Relaxed surfaces of TiRa4O6 (I4/mmm)

Miller indices refer to the conventional cell with roughly a = 4.1 Å, c = 25.5 Å. A slab's termination, or an adsorbate's site, needn't be the most stable one. Unless it was free, the lattice is the bulk crystal's, which may come from another functional.

A (001) slab (6 O, 4 Ra and 1 Ti atoms), relaxed in r2SCAN with the first 4 atoms held:
11
Lattice="4.0615 0 0 0 4.0615 0 0 0 25.6558" pbc="T T F"
O 0 0 10.72
Ra 2.031 2.031 10.809
Ra 0 0 13.709
O 2.031 2.031 13.739
Ra 0 0 8.002
O 2.031 2.031 8.176
O 2.031 0 15.719
O 0 2.031 15.719
Ti 2.031 2.031 15.718
O 2.031 2.031 17.642
Ra 0 0 17.695

A (110) slab (24 O, 16 Ra and 4 Ti atoms), relaxed in r2SCAN with the first 20 atoms held:
44
Lattice="5.7438 0 0 -2.8719 12.6356 0 0 0 27.4076" pbc="T T F"
Ti 2.872 0 12.268
Ra 0 1.993 12.268
O 2.872 1.964 12.268
Ra 2.872 4.893 12.268
O 0 4.982 12.268
Ra 0 7.742 12.268
O 2.872 7.654 12.268
Ra 2.872 10.642 12.268
O 0 10.672 12.268
O 1.436 0 13.704
O 4.308 0 13.704
Ti 0 0 15.14
O 0 1.964 15.14
Ra 2.872 1.993 15.14
Ra 0 4.893 15.14
O 2.872 4.982 15.14
O 0 7.654 15.14
Ra 2.872 7.742 15.14
Ra 0 10.642 15.14
O 2.872 10.672 15.14
O 1.699 0 8.252
O -0.123 1.862 9.314
O 2.749 10.774 9.314
Ti 0.329 0 9.393
Ra 2.949 2.054 9.377
Ra 0.027 4.929 9.447
Ra 2.899 7.706 9.447
Ra 0.077 10.582 9.377
O 2.794 5.055 9.606
O -0.078 7.58 9.606
O 4.126 0 10.813
O 1.355 0 10.927
O 4.226 0 16.48
O 1.254 0 16.595
O -0.078 5.055 17.802
O 2.794 7.58 17.802
Ti 3.201 0 18.015
Ra 0.077 2.054 18.031
Ra 2.899 4.929 17.96
Ra 0.027 7.706 17.96
Ra 2.949 10.582 18.031
O 2.749 1.862 18.094
O -0.123 10.774 18.094
O 4.571 0 19.155

A (211) slab (72 O, 48 Ra and 12 Ti atoms), relaxed in r2SCAN with the first 50 atoms held:
132
Lattice="12.9578 0 0 -3.8191 17.7574 0 0 0 26.79" pbc="T T F"
Ra 1.944 1.347 11.44
Ra 0.034 10.226 11.44
O -0.955 5.368 11.583
O -2.864 14.247 11.583
Ra 11.014 0.511 11.726
Ra 9.104 9.39 11.726
O 6.19 8.763 11.941
O 4.281 17.642 11.941
Ra 3.498 8.184 12.138
Ra 1.589 17.063 12.138
O 0.642 7.57 12.348
O -1.268 16.448 12.348
O -0.318 2.718 12.489
Ti -1.273 7.158 12.489
O -2.228 11.597 12.489
Ti -3.183 16.036 12.489
O 9.77 6.746 12.63
O 7.86 15.625 12.63
Ra 6.913 6.132 12.84
Ra 5.004 15.01 12.84
O 4.222 5.553 13.038
O 2.312 14.431 13.038
Ra 1.307 4.926 13.252
Ra -0.602 13.805 13.252
O 0.318 0.068 13.395
O -1.591 8.947 13.395
Ra 10.378 4.09 13.538
Ra 8.468 12.968 13.538
O 7.463 3.463 13.752
O 5.554 12.342 13.752
Ra 4.771 2.884 13.95
Ra 2.862 11.763 13.95
O 1.915 2.27 14.16
O 0.005 11.148 14.16
Ti 0 1.858 14.301
O -0.955 6.297 14.301
Ti -1.91 10.737 14.301
O -2.864 15.176 14.301
O 11.043 1.446 14.442
O 9.133 10.325 14.442
Ra 8.186 0.832 14.652
Ra 6.277 9.71 14.652
O 5.495 0.253 14.85
O 3.585 9.132 14.85
Ra 0.671 8.505 15.064
Ra -1.239 17.383 15.064
O -0.318 3.647 15.207
O -2.228 12.526 15.207
Ra 9.741 7.669 15.35
Ra 7.831 16.547 15.35
O -0.458 8.647 8.139
O 9.362 16.149 8.085
Ra 10.381 2.186 8.228
Ra 8.439 11.129 8.216
Ra 3.236 9.732 8.456
Ra 4.896 0.832 8.551
O 9.29 8.491 8.578
O 7.585 1.329 8.664
O 5.796 10.233 8.652
O 1.955 0.343 8.878
O 11.949 4.487 8.976
Ti 11.014 8.939 9.047
O 10.005 13.216 8.995
O 7.19 17.585 8.998
Ti -3.676 17.651 9.006
Ra 4.47 16.713 9.245
Ra 6.386 7.761 9.277
Ra -1.272 15.423 9.326
Ra 0.672 6.551 9.516
O 3.658 7.419 9.526
O 1.625 16.233 9.558
O -2.163 10.628 9.725
O -0.307 1.861 9.751
Ra 7.872 14.732 9.824
Ra 9.765 5.674 9.99
Ra 4.146 4.652 10.398
O 6.81 5.314 10.421
Ra 2.22 13.599 10.371
O 4.849 14.155 10.448
Ti -0.487 3.576 10.497
O 1.338 4.097 10.573
O -1.607 7.968 10.602
Ti -2.458 12.553 10.603
O -0.612 12.912 10.595
O 10.218 3.124 10.699
O 2.809 10.775 10.748
O 8.369 11.891 10.725
O -3.538 16.873 10.721
O 4.753 1.983 10.875
Ra 7.527 2.563 10.976
Ra 5.637 11.5 11
Ra 4.158 6.452 15.814
Ra 2.228 15.273 15.79
O 6.932 7.033 15.915
O 5.057 15.998 16.042
O 1.467 5.891 16.091
O -1.554 9.9 16.069
O -0.503 14.882 16.065
O 0.334 1.047 16.188
O 10.347 4.918 16.217
O 8.478 13.861 16.195
Ti -2.634 14.22 16.188
Ti -0.786 5.44 16.293
O 3.017 12.618 16.342
O 4.874 3.701 16.369
Ra 7.538 4.364 16.392
Ra 5.645 13.174 16.419
Ra 1.919 3.342 16.8
O -0.966 7.155 17.039
Ra -0.007 12.041 16.966
O -2.929 16.145 17.065
O 6.24 10.54 17.232
O 8.026 1.596 17.264
Ra 11.013 2.465 17.274
Ra 5.299 1.255 17.513
Ra 3.396 10.06 17.545
Ra 9.138 11.35 17.464
Ti 0.671 0.077 17.743
O -0.264 4.529 17.814
Ti -1.416 9.122 17.785
O 0.675 9.188 17.792
O -2.139 13.557 17.795
O 9.729 8.673 17.912
O 4.1 7.686 18.126
O 2.07 16.54 18.138
O 2.394 0.525 18.212
Ra 6.789 8.183 18.239
Ra 4.63 17.041 18.334
Ra 1.304 6.83 18.562
Ra -0.573 15.644 18.574
O 12.143 0.368 18.651
O -1.496 10.624 18.705

A (111) slab (48 O, 32 Ra and 8 Ti atoms), relaxed in r2SCAN with the first 40 atoms held:
88
Lattice="5.7438 0 0 -2.8719 25.4338 0 0 0 28.7609" pbc="T T F"
Ra 2.872 23.129 12.015
O 0 23.158 12.019
O 1.436 12.393 12.24
O 4.308 12.393 12.24
Ti 0 25.11 12.24
O 2.872 1.627 12.462
Ra 0 1.656 12.465
Ra 2.872 4.538 12.793
O 0 4.626 12.803
O 2.872 7.28 13.105
Ra 0 7.369 13.115
Ra 2.872 10.25 13.442
O 0 10.279 13.445
Ti 0 12.23 13.667
O -1.436 24.947 13.667
O 1.436 24.947 13.667
O 0 14.182 13.889
Ra 2.872 14.211 13.892
Ra 0 17.092 14.22
O 2.872 17.181 14.23
O 0 19.835 14.531
Ra 2.872 19.923 14.541
Ra 0 22.805 14.869
O 2.872 22.834 14.872
O 1.436 12.068 15.094
O 4.308 12.068 15.094
Ti 2.872 24.785 15.094
O 0 1.303 15.316
Ra 2.872 1.332 15.319
Ra 0 4.213 15.646
O 2.872 4.302 15.656
O 0 6.956 15.958
Ra 2.872 7.044 15.968
Ra 0 9.926 16.296
O 2.872 9.955 16.299
Ti 2.872 11.906 16.521
O -1.436 24.623 16.521
O 1.436 24.623 16.521
Ra 0 13.887 16.746
O 2.872 13.857 16.742
O 1.722 0.213 8.245
Ra 0.065 18.043 8.396
O 2.72 18.231 8.712
Ra 2.918 20.732 8.854
O -0.022 20.538 9.03
O 2.72 23.712 9.025
Ra 0.086 23.449 9.128
Ti 0.351 0.062 9.37
O -0.113 1.918 9.544
Ra 2.967 2.082 9.622
O -1.17 12.643 9.606
Ra 0.037 4.904 9.99
O 2.788 5.007 10.169
Ra 2.907 7.667 10.3
O -0.076 7.535 10.456
Ra 0.096 10.508 10.543
O 2.77 10.672 10.492
Ti 3.209 12.53 10.764
O 1.263 25.293 10.826
O 2.762 14.382 10.851
O -1.507 25.268 10.903
Ra 0.099 14.528 10.987
O -0.004 17.452 10.965
Ra 2.902 17.355 11.1
O 2.905 20.27 11.519
Ra 0.024 20.212 11.682
O -0.013 16.979 16.808
Ra 2.876 16.852 16.942
O 2.809 19.509 17.139
Ra 0.027 19.62 17.342
Ra 2.961 22.448 17.759
O -0.097 22.563 17.834
O 4.125 11.719 17.923
O 1.36 11.775 17.864
Ti 0.323 24.453 17.975
Ra 0.089 1.037 18.225
O 2.768 0.872 18.278
O -0.053 4.013 18.308
Ra 2.913 3.879 18.449
O 2.795 6.535 18.592
Ra 0.063 6.627 18.781
Ra 3.041 9.423 19.108
O 1.671 24.313 19.143
O -0.049 9.61 19.248
Ti 0.445 11.438 19.449
Ra 3.04 13.459 19.64
O -0.205 13.072 19.922
O 1.913 11.313 20.482

A (112) slab (24 O, 16 Ra and 4 Ti atoms), relaxed in r2SCAN with the first 16 atoms held:
44
Lattice="5.7438 0 0 0 12.9578 0 0 0 27.4376" pbc="T T F"
Ra 2.872 9.741 12.035
O 0 9.77 12.041
Ti 0 11.685 12.476
O 0 0.642 12.912
Ra 2.872 0.671 12.918
Ra 0 3.498 13.561
O 2.872 3.585 13.581
O 1.436 11.367 13.877
O 4.308 11.367 13.877
O 0 6.19 14.173
Ra 2.872 6.277 14.192
Ra 0 9.104 14.835
O 2.872 9.133 14.842
Ti 2.872 11.048 15.277
Ra 0 0.034 15.719
O 2.872 0.005 15.712
Ra 5.672 5.076 7.881
O 3.023 5.228 8.206
O 1.125 12.619 8.544
Ra 2.818 7.701 8.618
O 0.018 7.487 8.775
O 3.019 10.621 9.119
Ra 5.646 10.349 9.206
Ti 2.506 12.358 9.642
O 2.999 1.201 9.982
Ra 5.643 1.355 10.139
O 5.741 4.25 10.385
Ra 2.837 4.132 10.506
O 4.472 12.006 11.102
O 2.838 6.95 11.221
O 1.503 11.991 11.159
Ra 5.716 6.887 11.385
O 5.736 3.071 16.115
Ra 2.859 2.921 16.223
O 4.387 10.767 16.606
O 2.942 5.525 16.714
O 1.623 10.702 16.665
Ra 5.687 5.604 16.946
Ra 2.71 8.324 17.585
O 0.052 8.463 17.744
Ti 5.315 10.271 18.137
Ra 2.715 12.257 18.547
O 0.212 11.848 18.782
O 3.852 10.037 19.16

A (213) slab (72 O, 48 Ra and 12 Ti atoms), relaxed in r2SCAN with the first 50 atoms held:
132
Lattice="12.9578 0 0 1.273 18.1188 0 0 0 26.5732" pbc="T T F"
Ra 6.044 6.859 11.367
Ra 6.681 15.918 11.367
O 0.955 5.395 11.511
O 1.591 14.455 11.511
Ra 8.823 3.932 11.655
Ra 9.459 12.992 11.655
Ra 11.651 1.002 11.931
Ra 12.287 10.062 11.931
O 3.188 7.059 11.985
O 3.824 16.119 11.985
O 6.131 4.121 12.237
O 6.768 13.181 12.237
O 0.955 2.664 12.399
Ti 1.273 7.194 12.399
O 1.591 11.724 12.399
Ti 1.91 16.253 12.399
O 8.736 1.207 12.561
O 9.373 10.266 12.561
O 12.316 7.328 12.813
O 12.952 16.388 12.813
Ra 3.217 4.326 12.866
Ra 3.853 13.385 12.866
Ra 6.044 1.396 13.143
Ra 6.681 10.456 13.143
O 1.591 8.992 13.287
O 2.228 18.052 13.287
Ra 9.459 7.529 13.43
Ra 10.096 16.589 13.43
Ra 12.287 4.599 13.707
Ra 12.924 13.659 13.707
O 3.188 1.597 13.76
O 3.824 10.656 13.76
O 6.768 7.718 14.012
O 7.404 16.778 14.012
Ti 1.273 1.731 14.174
O 1.591 6.261 14.174
Ti 1.91 10.791 14.174
O 2.228 15.32 14.174
O 9.373 4.804 14.337
O 10.009 13.863 14.337
O 12.316 1.866 14.588
Ra 3.853 7.923 14.642
O 12.952 10.925 14.588
Ra 4.49 16.982 14.642
Ra 6.681 4.993 14.919
Ra 7.318 14.052 14.919
O 1.591 3.53 15.062
O 2.228 12.589 15.062
Ra 9.459 2.067 15.206
Ra 10.096 11.126 15.206
O 1.462 8.281 7.832
Ra 7.794 5.569 8.141
O 13.783 16.478 8.132
Ra 8.505 14.654 8.152
Ra 11.799 11.987 8.444
Ra 11.164 2.875 8.474
O 3.053 17.951 8.579
O 13.267 4.59 8.972
O 11.674 9.275 9.015
O 0.956 13.531 8.971
O 6.23 14.672 9.022
Ra 3.191 15.264 8.959
Ti 1.294 17.962 8.979
O 8.174 3.231 9.1
O 5.511 5.636 9.052
Ra 2.597 6.12 9.149
Ti 13.523 9.111 9.065
O 9.007 12.282 9.082
O 10.998 0.447 9.248
O 1.082 10.796 9.629
Ra 5.328 3.111 9.678
Ra 5.931 12.229 9.684
O 0.307 1.891 9.762
Ra 8.249 0.433 9.914
Ra 8.829 9.472 9.918
Ra 12.321 15.515 10.087
O 2.642 3.526 10.241
Ra 11.673 6.345 10.205
O 8.706 6.718 10.262
O 3.281 12.554 10.292
O 9.351 15.712 10.32
Ti 0.777 3.576 10.459
Ti 1.416 12.74 10.523
O 0.951 8.101 10.578
O 6.295 9.685 10.747
O 1.514 17.18 10.695
O 5.697 0.594 10.787
O 11.421 3.777 10.948
O 12.186 12.664 10.91
Ra 2.598 0.727 10.969
Ra 3.253 9.812 11.15
Ra 13.524 17.232 15.424
O 4.083 5.148 15.625
Ra 12.906 8.198 15.604
O 4.591 14.38 15.663
O 9.807 8.331 15.786
O 10.482 17.359 15.826
O 2.305 9.864 15.879
O 1.595 0.824 15.995
Ti 2.403 14.304 16.05
Ti 1.769 5.349 16.114
O 6.798 2.207 16.311
O 12.862 5.399 16.332
O 7.426 11.332 16.253
O 13.496 14.49 16.281
Ra 3.831 2.58 16.369
Ra 4.456 11.529 16.486
Ra 7.255 8.492 16.659
Ra 7.947 17.572 16.655
O 2.239 7.034 16.811
Ra 10.176 5.815 16.895
Ra 10.846 14.815 16.889
O 2.737 16.248 16.944
O 4.505 8.479 17.325
Ra 12.907 2.805 17.424
O 9.993 3.289 17.521
O 7.33 5.694 17.474
O 7.77 14.762 17.492
Ti 3.254 17.933 17.508
O 2.237 4.336 17.601
Ti 2.525 9.082 17.594
Ra 13.586 11.78 17.614
O 10.547 12.372 17.551
O 2.863 13.513 17.602
O 5.103 17.769 17.558
O 0.766 9.093 17.994
Ra 4.34 6.05 18.099
Ra 4.978 15.057 18.13
Ra 7.71 3.357 18.432
O 2.994 10.566 18.441
Ra 8.272 12.39 18.421
O 1.084 0.644 18.742

A (211) slab (36 O, 24 Ra and 6 Ti atoms), relaxed in r2SCAN with the first 25 atoms held:
66
Lattice="9.0817 0 0 2.7245 12.6682 0 0 0 26.6471" pbc="T T F"
Ra 8.174 2.184 11.44
O 3.633 0.195 11.583
Ra 10.898 10.875 11.726
O 1.816 7.894 11.941
Ra 1.816 5.141 12.138
O 1.816 2.219 12.348
Ti 1.816 0.26 12.489
O 6.357 0.26 12.489
O 4.541 10.97 12.63
Ra 4.541 8.048 12.84
O 4.541 5.295 13.038
Ra 4.541 2.314 13.252
O 9.082 0.326 13.395
Ra 7.265 11.005 13.538
O 7.265 8.024 13.752
Ra 7.265 5.271 13.95
O 7.265 2.349 14.16
O 2.725 0.391 14.301
Ti 7.265 0.391 14.301
O 9.99 11.1 14.442
Ra 9.99 8.178 14.652
O 9.99 5.425 14.85
Ra 0.908 2.444 15.064
O 5.449 0.456 15.207
Ra 3.633 11.136 15.35
O 4.341 12.555 8.102
Ra 9.123 10.648 8.24
Ra 9.294 4.943 8.608
O 9.357 7.644 8.684
O 9.153 1.991 8.908
Ti 0.14 0.119 9.027
O 2.473 10.735 9.017
O 7.341 12.606 8.965
Ra 2.758 7.898 9.239
Ra 2.846 1.986 9.353
O 2.622 5.02 9.593
O 7.234 0.099 9.803
Ra 5.482 10.824 9.831
Ra 5.347 5.01 10.349
Ti 5.493 0.26 10.512
O 5.285 7.706 10.5
O 5.37 2.173 10.635
O 0.922 0.091 10.753
O 8.207 10.677 10.763
Ra 8.101 7.931 10.931
O 8.164 5.072 11.026
Ra 3.644 5.424 15.735
O 3.55 2.662 16.121
Ti 3.713 0.405 16.193
O 8.123 0.546 16.221
O 3.617 8.306 16.155
O 6.414 11.212 16.257
O 6.423 5.528 16.431
Ra 6.407 8.267 16.368
Ra 6.274 2.622 16.784
O 1.789 0.548 17.109
O 9.191 8.21 17.297
Ra 9.019 11.271 17.295
Ra 8.962 5.459 17.498
Ti 9.153 0.683 17.762
O 4.595 0.751 17.784
O 9.048 2.464 18.212
O 2.401 5.471 18.153
Ra 2.47 8.077 18.389
Ra 2.75 2.754 18.583
O 11.255 11.982 18.689
